Relaxed structures from a DFT study of gaseous SiCl3(NSi2H6); name: trichloro(disilylamino)silane

They can include metastable forms and fragments. An ion may have rearranged or come apart. Learned potentials proposed many of the starting structures.

The neutral form of SiCl3(NSi2H6) (3 Cl, 6 H, 1 N and 3 Si atoms, singlet), relaxed in ωB97X-D3(BJ):
13
pbc="F F F"
Si -0.14 1.226 -1.148
Cl -1.729 0.844 -2.355
Cl 1.528 1.364 -2.298
Cl -0.414 3.037 -0.272
Si 1.263 0.026 1.183
N -0.015 -0.01 -0.008
Si -1.123 -1.358 0.053
H 2.069 1.246 0.943
H 2.116 -1.181 1.05
H 0.685 0.06 2.549
H -2.511 -0.907 0.307
H -0.655 -2.191 1.191
H -1.075 -2.155 -1.195

The cation of SiCl3(NSi2H6) (3 Cl, 6 H, 1 N and 3 Si atoms, charge +1, doublet), relaxed in ωB97X-D3(BJ):
13
pbc="F F F"
Si -0.185 1.284 -1.239
Cl -1.765 0.848 -2.375
Cl 1.539 1.212 -2.243
Cl -0.442 2.942 -0.157
Si 1.341 0.076 1.217
N -0.009 -0.007 -0.003
Si -1.146 -1.426 0.086
H 2.118 1.293 0.942
H 2.062 -1.192 0.975
H 0.603 0.084 2.499
H -2.467 -0.804 0.306
H -0.656 -2.229 1.221
H -0.994 -2.078 -1.231

The anion of SiCl3(NSi2H6) (3 Cl, 6 H, 1 N and 3 Si atoms, charge -1, doublet), relaxed in ωB97X-D3(BJ):
13
pbc="F F F"
Si -0.071 1.098 -1.475
Cl -2.259 0.728 -1.974
Cl 2.172 1.202 -1.758
Cl -0.314 3.038 -0.661
Si 1.233 0.11 1.064
N -0.027 0 -0.115
Si -1.153 -1.297 0.047
H 1.724 1.494 1.247
H 2.385 -0.796 0.798
H 0.666 -0.326 2.379
H -2.466 -0.928 0.637
H -0.526 -2.257 1.014
H -1.365 -2.067 -1.203

The neutral form of SiCl2(NSi2H6) (2 Cl, 6 H, 1 N and 3 Si atoms, doublet), relaxed in ωB97X-D3(BJ):
12
pbc="F F F"
Si -1.475 1.188 -0.376
Cl -2.413 0.502 -2.075
Cl -0.619 3.013 -0.785
Si 1.453 0.631 0.266
N -0.215 0.125 0.089
Si -0.552 -1.564 0.407
H 2.01 1.109 -1.018
H 1.593 1.682 1.297
H 2.185 -0.587 0.697
H -2.02 -1.75 0.331
H -0.07 -1.927 1.76
H 0.122 -2.424 -0.593

The cation of SiCl2(NSi2H6) (2 Cl, 6 H, 1 N and 3 Si atoms, charge +1, singlet), relaxed in ωB97X-D3(BJ):
12
pbc="F F F"
Si 1.033 -1.188 0.975
Cl 2.919 -1.501 0.539
Cl 0.313 -2.197 2.493
Si 0.69 0.724 -1.367
N 0.122 -0.149 0.119
Si -1.588 0.304 0.523
H 1.185 2.041 -0.933
H -0.519 0.82 -2.204
H 1.742 -0.109 -1.975
H -1.781 -0.004 1.951
H -2.461 -0.489 -0.357
H -1.655 1.748 0.237

The anion of SiCl2(NSi2H6) (2 Cl, 6 H, 1 N and 3 Si atoms, charge -1, singlet), relaxed in ωB97X-D3(BJ):
12
pbc="F F F"
Si -1.994 0.535 -0.307
Cl -1.753 0.392 -2.51
Cl -1.522 2.696 -0.164
Si 1.081 0.928 -0.103
N -0.333 -0.02 0.157
Si -0.105 -1.621 0.714
H 1.142 1.586 -1.427
H 1.333 1.941 0.955
H 2.249 -0.012 -0.031
H -1.416 -2.247 1.033
H 0.733 -1.669 1.951
H 0.585 -2.51 -0.267
